Relaxed structures: amorphous Ga30In26Zn25Sn19 oxide

A learned potential made each cell by melting and quenching, and DFT then relaxed it at 0 K.

A cell of the glass, with its volume free (Ga12In10O59Sn8Zn10), relaxed in r2SCAN+rVV10:
99
Lattice="10.8607 0 0 0 10.8607 0 0 0 10.8607" pbc="T T T"
Sn 2.846 5.909 0.143
Zn 8.583 8.902 0.114
Sn 6.368 0.859 0.202
Ga 9.381 1.401 0.243
O 4.811 2.182 0.22
O 10.754 8.57 0.199
Sn 1.405 9.853 0.25
O 10.462 3.035 0.456
O 8.116 10.75 0.532
O 5.197 10.156 0.647
Ga 10.619 6.838 0.655
O 0.107 0.436 0.791
O 2.942 3.952 0.802
In 7.687 5.989 1.052
O 5.903 4.825 1.716
O 3.789 6.735 1.675
O 8.99 7.579 1.725
O 0.907 5.823 1.796
Zn 7.661 3.045 1.932
In 4.685 3.095 2.12
O 6.341 1.627 2.223
In 10.646 3.987 2.193
O 2.199 9.826 2.212
O 9.028 1.497 2.426
O 8.566 4.635 2.375
In 4.167 10.424 2.423
Ga 10.573 0.481 2.58
Ga 5.212 6.185 2.807
O 3.516 1.509 2.883
Zn 2.345 6.337 2.99
O 10.637 9.595 3.163
Ga 9.256 8.385 3.359
O 6.614 7.147 3.473
In 7.429 0.535 3.643
O 5.66 10.098 3.783
O 0.5 1.488 3.862
Ga 1.436 9.289 3.994
O 2.46 3.71 4.061
Zn 8.738 5.379 4.144
O 4.041 5.66 4.132
O 10.331 4.108 4.191
O 2.376 7.765 4.156
O 5.742 3.433 4.268
O 8.147 9.528 4.291
Sn 2.376 1.668 4.542
O 9.691 6.999 4.464
Sn 6.45 8.563 4.93
Ga 4.16 3.983 5.069
Ga 0.989 4.256 5.132
O 2.361 10.572 5.091
O 8.221 1.804 5.202
Ga 7.094 3.239 5.53
Zn 10.194 1.664 5.564
O 7.77 4.949 5.72
O 0.5 8.86 5.739
O 3.834 2.183 5.843
O 4.784 7.935 5.827
O 1.183 5.859 5.937
In 3.108 6.721 5.851
Ga 10.714 7.191 5.989
O 1.115 2.708 6.134
O 5.917 10.243 6.533
O 7.463 7.841 6.621
O 3.711 4.812 6.705
O 10.773 0.392 6.869
Sn 1.537 10.086 6.986
O 6.369 2.923 7.231
Ga 4.352 9.093 7.179
In 4.995 1.235 7.367
Zn 2.432 3.281 7.445
Sn 8.175 5.995 7.396
O 2.614 8.167 7.366
O 9.99 6.723 7.592
O 3.441 10.647 7.731
In 7.159 9.545 8.042
O 8.979 4.214 8.223
Zn 4.994 4.451 8.192
O 6.51 5.713 8.444
O 4.007 2.731 8.573
Zn 10.008 10.601 8.552
In 7.839 2.521 8.703
O 5.281 8.658 8.785
O 0.894 9.695 8.892
O 6.449 0.686 8.968
Zn 1.459 7.774 8.964
O 8.808 9.187 9.045
O 9.526 1.465 9.227
O 1.511 3.295 9.169
Ga 5.675 6.978 9.546
In 10.583 4.296 9.587
O 4.212 5.844 9.577
O 1.125 6.115 9.967
Zn 4.054 9.72 10.012
Sn 2.963 2.404 10.287
O 2.725 0.42 10.484
O 2.708 8.35 10.492
O 9.426 5.683 10.719
O 7.65 2.528 10.847
O 6.852 7.486 10.82

A cell of the glass, with its volume free (Ga12In10O57Sn7Zn10), relaxed in r2SCAN+rVV10:
96
Lattice="10.7961 0 0 0 10.7961 0 0 0 10.7961" pbc="T T T"
O 6.042 8.377 0.014
O 1.588 3.167 0.13
O 1.284 6.029 0.182
Ga 1.792 7.84 0.265
O 6.268 0.557 0.357
O 9.44 1.729 0.381
Ga 10.016 5.99 0.451
O 4.403 6.131 0.462
Ga 4.876 10.02 0.525
Sn 6.2 5.275 0.611
O 7.957 6.291 0.645
O 7.236 3.515 0.936
In 2.858 4.783 0.897
Ga 0.274 2.257 1.022
O 3.316 8.661 0.956
O 8.516 9.379 0.95
O 4.444 3.399 1.088
O 3.623 0.632 1.196
O 0.747 8.797 1.479
Zn 4.85 7.587 1.862
In 2.165 10.168 2.093
O 0.776 0.927 2.202
Zn 9.862 8.537 2.227
Ga 3.917 2.101 2.315
O 10.04 6.412 2.26
O 5.403 9.437 2.305
O 10.395 3.448 2.377
Zn 7.292 9.632 2.449
In 8.277 3.107 2.648
O 6.092 6.14 2.552
Zn 8.126 6.448 2.813
O 2.259 5.34 2.896
Zn 0.33 5.143 3.12
O 5.317 1.751 3.451
O 8.355 8.3 3.462
O 2.587 2.591 3.576
O 9.021 1.549 3.761
Zn 4.922 10.614 3.812
In 0.402 2.068 3.927
O 7.862 4.675 3.914
O 3.018 10.017 3.959
O 4.775 4.216 4.282
O 6.853 10.524 4.331
Sn 2.728 4.386 4.602
Sn 6.169 5.607 4.652
O 5.244 7.475 4.67
O 0.609 4.107 4.929
Ga 4.905 2.463 5.162
In 7.127 8.657 5.291
Sn 8.058 1.004 5.402
O 0.946 0.918 5.56
Ga 2.527 10.788 5.585
O 4.283 0.73 5.716
O 7.568 6.689 5.655
O 2.929 5.945 5.901
In 3.783 7.922 6.002
O 6.61 2.283 6.065
O 3.416 3.337 6.319
O 8.494 10.056 6.251
O 9.457 2.027 6.486
O 2.353 9.204 6.537
In 10.295 4.077 6.741
O 5.732 4.858 6.769
O 5.597 9.166 7.004
Ga 0.195 1.212 7.264
O 9.755 7.742 7.337
Zn 8.192 6.433 7.441
Sn 3.877 5.128 7.516
O 8.462 4.508 7.573
In 4.706 0.229 7.707
O 2.537 0.667 7.824
Sn 6.766 3.424 7.815
Ga 9.278 9.458 7.782
O 0.554 5.462 8.022
O 4.129 7.044 8.01
Zn 2.829 2.502 8.112
O 0.694 2.828 8.062
O 10.689 10.533 8.289
O 4.983 2.179 8.405
Zn 1.853 9.78 8.393
Ga 0.153 7.152 8.604
O 7.125 7.039 8.885
Sn 5.516 8.202 8.858
O 2.926 4.279 9.025
O 7.598 2.082 9.107
O 7.982 9.546 9.089
O 1.569 8.157 9.25
Ga 0.966 4.225 9.43
O 4.403 9.853 9.405
O 6.009 4.348 9.554
O 9.831 7.429 10.097
Zn 8.634 3.271 10.198
O 10.058 4.439 10.284
In 8.225 0.269 10.445
In 5.618 2.37 10.445
Ga 7.977 7.994 10.404

A cell of the glass, with its volume free (Ga12In10O59Sn8Zn10), relaxed in r2SCAN+rVV10:
99
Lattice="10.6595 0 0 0 10.6595 0 0 0 10.6595" pbc="T T T"
O 0.934 10.298 0.04
O 8.642 2.029 0.106
O 9.786 4.587 0.105
O 9.66 7.177 0.233
O 1.702 4.9 0.285
Ga 5.404 8.421 0.348
O 1.038 2.197 0.582
In 3.137 6.379 0.616
Sn 7.506 0.521 0.682
O 6.986 7.537 0.894
O 7.19 4.749 1.042
O 8.793 9.716 1.007
In 0.301 8.671 1.183
O 5.928 9.967 1.248
Zn 8.851 5.833 1.513
O 3.895 0.889 1.577
In 0.164 3.725 1.768
O 4.191 4.933 1.782
O 4.332 7.728 1.767
In 1.859 0.786 2.042
O 6.69 1.506 2.182
Zn 7.377 3.235 2.213
In 5.92 5.959 2.361
Sn 8.085 8.433 2.454
O 1.925 9.271 2.615
Ga 5.326 0.381 2.802
O 9.168 3.017 2.867
O 10.642 0.581 2.973
O 1.809 3.439 3.045
O 10.131 5.368 3.016
O 10.04 8.239 3.007
O 2.147 6.546 3.103
Ga 2.999 4.874 3.19
O 7.757 6.581 3.2
Sn 3.388 8.154 3.557
O 6.547 4.268 3.74
O 7.356 9.635 3.789
O 4.799 9.621 3.993
Zn 0.484 9.772 4.117
O 2.484 0.955 4.166
Zn 8.587 4.696 4.217
O 4.755 6.646 4.203
In 9.859 1.841 4.414
In 0.233 6.668 4.391
O 5.193 1.394 4.456
Ga 5.396 3.184 4.659
O 3.688 3.983 4.704
Ga 2.339 2.679 4.759
Ga 3.839 0.156 5.294
Ga 6.522 9.034 5.314
O 2.755 9.148 5.321
O 8.777 3.178 5.574
O 10.638 8.515 5.591
O 0.791 3.117 5.66
Ga 5.539 5.952 5.719
O 1.75 6.538 5.842
O 10.464 0.524 5.903
O 6.947 7.229 5.929
O 9.475 5.65 5.994
O 5.771 4.094 6.3
O 7.791 9.936 6.408
Ga 1.657 8.312 6.547
O 3.289 1.571 6.56
O 5.186 9.611 6.734
Zn 7.391 3.017 6.869
Zn 1.396 1.084 7.033
Sn 10.289 3.955 7.071
Ga 8.357 6.683 7.089
Sn 9.722 9.709 7.074
O 6.133 1.574 7.178
O 4.712 6.414 7.294
Zn 2.511 5.731 7.389
O 1.044 9.836 7.756
Sn 4.59 2.688 7.907
O 9.25 7.995 8.026
O 2.658 7.811 8.058
Sn 6.857 10.584 8.068
O 8.761 3.345 8.157
O 3.236 4.148 8.172
Sn 4.613 8.234 8.189
O 0.635 5.251 8.323
O 0.633 2.319 8.368
O 8.864 0.109 8.653
O 7.592 5.965 8.666
Zn 5.629 5.516 8.859
O 6.468 8.785 9.027
O 5.908 3.668 9.117
O 3.566 1.767 9.413
Zn 1.946 9.161 9.444
In 2.036 3.267 9.679
Zn 8.104 7.637 9.749
O 6.197 0.815 9.795
O 3.988 9.495 9.833
In 10.33 1.147 9.89
In 7.913 3.959 9.901
O 4.716 6.931 9.898
Ga 0.289 5.963 10.062
Ga 4.434 0.554 10.502
O 1.528 7.486 10.524

A cell of the glass, with its volume free (Ga12In12O60Sn7Zn10), relaxed in r2SCAN+rVV10:
101
Lattice="10.734 0 0 0 10.734 0 0 0 10.734" pbc="T T T"
O 8.727 2.163 0.086
O 2.419 3.774 0.09
Zn 1.879 8.382 0.385
O 3.543 7.142 0.487
Ga 10.267 0.666 0.719
Zn 7.139 1.18 0.747
O 0.364 2.361 0.712
Ga 9.501 3.669 1.026
O 3.853 9.715 0.979
O 7.887 4.745 1.053
O 0.914 10.116 1.067
O 6.391 6.809 1.388
O 4.604 4.559 1.486
Zn 8.399 6.752 1.514
O 8.637 8.814 1.529
O 3.652 1.978 1.627
Ga 1.846 2.888 1.738
In 2.904 5.836 1.997
In 4.972 8.215 1.961
Ga 6.296 4.99 2.129
O 6.263 0.463 2.223
O 9.198 0.644 2.295
O 1.639 7.671 2.295
In 2.381 10.577 2.433
O 1.559 4.479 2.691
In 10.505 8.481 2.792
O 9.706 3.545 2.889
O 9.657 6.468 2.925
O 6.439 3.255 3.088
In 7.735 10.004 3.11
O 1.512 1.742 3.227
Sn 5.028 1.713 3.165
O 3.924 7.03 3.534
Zn 10.455 1 3.719
O 6.029 8.779 3.71
O 3.884 0.041 3.809
Ga 10.723 4.911 3.836
O 6.398 5.779 3.895
O 0.797 9.999 3.853
In 8.179 3.058 4.331
O 8.98 8.827 4.328
O 3.951 2.936 4.394
Zn 2.214 7.49 4.457
In 8.255 6.872 4.555
O 6.159 1.086 4.796
Ga 2.203 2.565 4.792
Zn 5.395 4.207 4.827
O 0.818 6.257 4.853
Ga 5.211 6.845 5.003
O 9.069 4.933 5.088
O 9.259 1.468 5.229
Sn 5.162 10.018 5.177
O 0.777 3.61 5.376
Zn 1.037 10.056 5.779
O 4.254 5.417 5.866
O 6.845 3.549 5.98
O 1.852 1.216 6.067
O 4.664 8.273 6.115
O 2.073 8.52 6.063
O 6.878 9.645 6.122
O 6.956 6.705 6.239
Zn 0.556 5.502 6.569
In 5.703 1.953 6.713
O 4.389 0.302 6.793
In 10.71 2.123 6.8
In 8.48 10.579 6.839
In 8.183 5.009 7.024
O 10.473 10.63 7.137
O 3.892 2.897 7.373
Ga 3.202 8.608 7.534
Sn 3.499 4.877 7.624
In 6.38 8.239 7.635
O 9.84 6.151 7.676
Sn 2.863 1.121 7.919
O 7.228 1.218 7.947
O 9.35 3.221 7.878
O 1.562 4.691 8.073
O 3.349 6.842 8.193
O 8.254 8.951 8.265
O 2.195 10.006 8.394
O 1.17 2.016 8.633
O 7.144 4.487 8.718
O 4.643 9.062 8.76
Zn 0.325 9.663 8.817
Sn 7.837 2.695 9.117
O 4.464 4.793 9.394
Ga 10.32 6.428 9.425
O 6.194 7.115 9.38
O 3.991 1.24 9.646
Ga 1.007 3.595 9.59
Ga 4.449 6.725 9.696
O 0.695 7.879 9.669
O 9.658 10.461 9.983
Ga 4.749 10.296 10.129
Zn 7.225 5.727 10.157
Sn 8.252 9.039 10.239
O 8.785 7.046 10.308
O 10.438 4.725 10.364
O 6.215 2.57 10.467
O 6.606 10.172 10.535
Sn 4.341 3.148 10.676

A cell of the glass, with its volume free (Ga12In10O59Sn8Zn10), relaxed in r2SCAN+rVV10:
99
Lattice="10.7959 0 0 0 10.7959 0 0 0 10.7959" pbc="T T T"
Ga 10.578 5.156 0.106
Zn 6.724 7.665 0.082
Zn 9.623 8.3 0.144
O 0.623 8.848 0.14
O 4.166 1.354 0.229
Sn 5.664 4.554 0.29
O 7.054 3.212 0.58
O 1.039 0.989 0.776
O 9.37 6.36 0.759
In 4.725 10.014 0.789
O 9.061 1.674 0.984
O 3.583 8.078 1.025
Ga 2.78 1.368 1.438
O 0.46 4.15 1.518
In 2.477 4.789 1.604
O 6.184 8.454 1.767
O 5.595 5.516 1.984
O 9.103 8.854 2.003
O 6.167 0.317 2.146
Sn 10.41 0.815 2.276
Sn 7.424 1.939 2.283
O 2.878 2.903 2.443
O 3.355 10.659 2.399
Ga 9.395 7.13 2.497
In 4.637 7.312 2.679
Zn 7.505 9.707 2.709
O 8.484 3.721 3.113
O 2.895 6.124 3.087
O 5.948 2.981 3.183
O 0.559 10.125 3.153
O 8.638 0.601 3.279
Sn 10.38 4.2 3.322
O 0.007 6.261 3.258
O 0.202 2.282 3.512
O 8.084 6.51 3.621
In 6.751 4.906 3.67
Ga 2.312 9.757 3.816
Zn 4.96 10.543 3.775
O 3.964 8.79 4.115
In 2.121 2.535 4.36
Ga 1.597 6.487 4.364
O 5.691 6.594 4.63
O 6.783 9.449 4.726
Zn 10.415 9.511 4.74
O 0.948 4.583 4.802
O 1.327 8.356 4.839
O 2.59 0.52 4.864
Ga 5.492 2.666 4.956
O 5.542 0.904 5.181
O 3.895 3.568 5.164
Sn 7.426 7.613 5.172
O 9.312 8.202 5.523
Zn 4.133 7.433 5.605
O 6.718 3.89 5.699
O 0.026 0.208 6.048
O 2.534 6.396 6.049
Ga 6.734 10.679 6.226
O 1.743 2.49 6.441
Zn 0.123 5.149 6.514
Ga 1.817 0.491 6.585
O 8.03 1.277 6.556
Ga 8.048 3.129 6.754
O 9.802 3.613 6.754
O 7.741 6.518 6.869
Sn 3.27 3.727 7.042
In 1.441 8.016 7.089
O 2.738 9.656 7.062
O 5.193 7.839 7.195
Ga 9.48 0.142 7.305
O 8.037 9.708 7.357
O 0 6.622 7.638
O 5.543 10.636 7.731
In 9.158 7.894 7.769
In 6.072 6.023 7.884
O 4.26 2.313 8.002
O 4.269 5.132 8.049
In 0.325 2.808 8.206
O 10.693 9.395 8.166
O 1.771 4.39 8.271
Sn 4.237 9.17 8.369
O 1.634 1.135 8.488
Zn 5.973 1.708 8.5
O 7.304 3.308 8.482
O 9.804 1.203 8.881
O 2.816 7.468 8.927
Zn 7.184 9.943 9.157
Zn 3.372 1.24 9.328
Ga 2.82 5.591 9.274
O 8.225 8.288 9.679
O 7.108 0.916 9.849
O 9.973 3.819 9.768
O 3.014 9.977 9.842
In 0.775 10.546 9.77
O 6.367 5.985 9.943
O 5.572 9.026 9.905
Sn 8.453 2.406 9.972
O 3.72 4.573 10.695
O 1.516 6.02 10.704
Ga 2.201 7.985 10.682

A cell of the glass, with its volume free (Ga12In10O59Sn8Zn10), relaxed in r2SCAN+rVV10:
99
Lattice="10.6722 0 0 0 10.6722 0 0 0 10.6722" pbc="T T T"
Zn 6.159 1.717 0.181
Zn 8.868 3.11 0.332
O 2.176 8.174 0.354
O 8.086 1.231 0.531
O 0.24 10.036 0.475
O 2.9 3.054 0.569
O 6.119 3.597 0.568
Ga 0.31 8.187 0.663
O 10.549 2.078 0.791
O 0.433 4.9 0.933
In 2.239 10.32 1.016
O 6.165 9.001 1.24
O 8.206 6.538 1.349
O 4.943 0.78 1.365
O 8.731 9.286 1.454
Sn 9.614 0.482 1.714
Zn 3.497 5.817 1.738
Sn 1.222 3.192 1.765
Ga 3.961 2.202 1.877
Ga 9.709 5.67 2.112
O 8.626 4.016 2.157
O 0.127 7.307 2.347
O 5.341 6.116 2.385
O 2.322 1.45 2.481
In 6.637 4.584 2.49
Ga 4.982 9.893 2.452
Sn 7.448 8.08 2.565
O 3.193 9.505 2.627
O 2.372 4.497 2.895
O 4.973 3.152 3.075
O 0.262 10.352 3.11
O 3.011 6.954 3.302
O 8.445 1.242 3.446
O 0.236 2.573 3.447
O 5.752 8.494 3.724
O 10.244 5.275 3.886
O 7.656 6.543 3.907
Zn 10.397 8.576 3.854
Sn 1.397 6.014 4.003
Ga 4.786 6.897 4.023
O 5.026 0.278 4.054
O 8.529 9.016 4.205
Sn 1.25 1.03 4.274
In 6.299 1.825 4.256
In 9.223 3.398 4.268
Zn 2.627 8.857 4.384
Zn 3.611 3.826 4.462
O 7.156 3.722 4.595
Ga 8.814 0.074 4.908
O 1.042 7.74 5.061
O 2.323 2.508 5.237
O 4.787 5.379 5.153
O 2.447 10.552 5.475
Ga 7.941 7.225 5.601
O 3.98 7.962 5.593
In 5.436 9.61 5.614
O 10.451 0.463 5.663
O 2.079 5.116 5.712
O 7.227 0.517 5.778
O 4.903 2.682 5.848
Ga 3.51 1.4 6.341
O 9.755 3.196 6.266
Sn 6.081 4.296 6.354
O 6.667 8.278 6.523
O 9.33 7.91 6.557
In 1.046 3.524 6.808
O 7.484 5.727 6.764
In 3.377 6.36 6.767
Zn 0.474 7.303 7.03
O 4.769 0.24 7.136
Zn 1.044 10.621 7.186
O 2.108 1.589 7.632
Zn 8.816 4.381 7.573
O 10.565 5.43 7.572
O 7.101 3.202 7.741
In 6.874 1.126 7.757
O 4.92 5.383 7.803
Ga 9.254 9.017 8.035
O 0.442 9.074 8.058
In 6.228 7.23 8.21
O 2.057 6.596 8.423
O 8.47 10.589 8.509
O 4.459 8.272 8.823
O 1.461 3.649 8.944
O 4.452 2.836 8.974
Zn 4.291 10.241 8.963
O 8.002 8.05 9.243
Ga 2.726 2.267 9.407
O 6.017 0.335 9.502
Sn 0.48 5.286 9.501
Sn 5.127 4.52 9.742
O 9.106 4.6 9.704
Ga 3.142 7.365 9.737
O 6.581 5.912 9.764
O 2.901 0.464 9.934
O 10.249 7.006 10.106
Ga 8.361 6.366 10.165
In 7.523 9.851 10.406
O 3.718 5.751 10.522
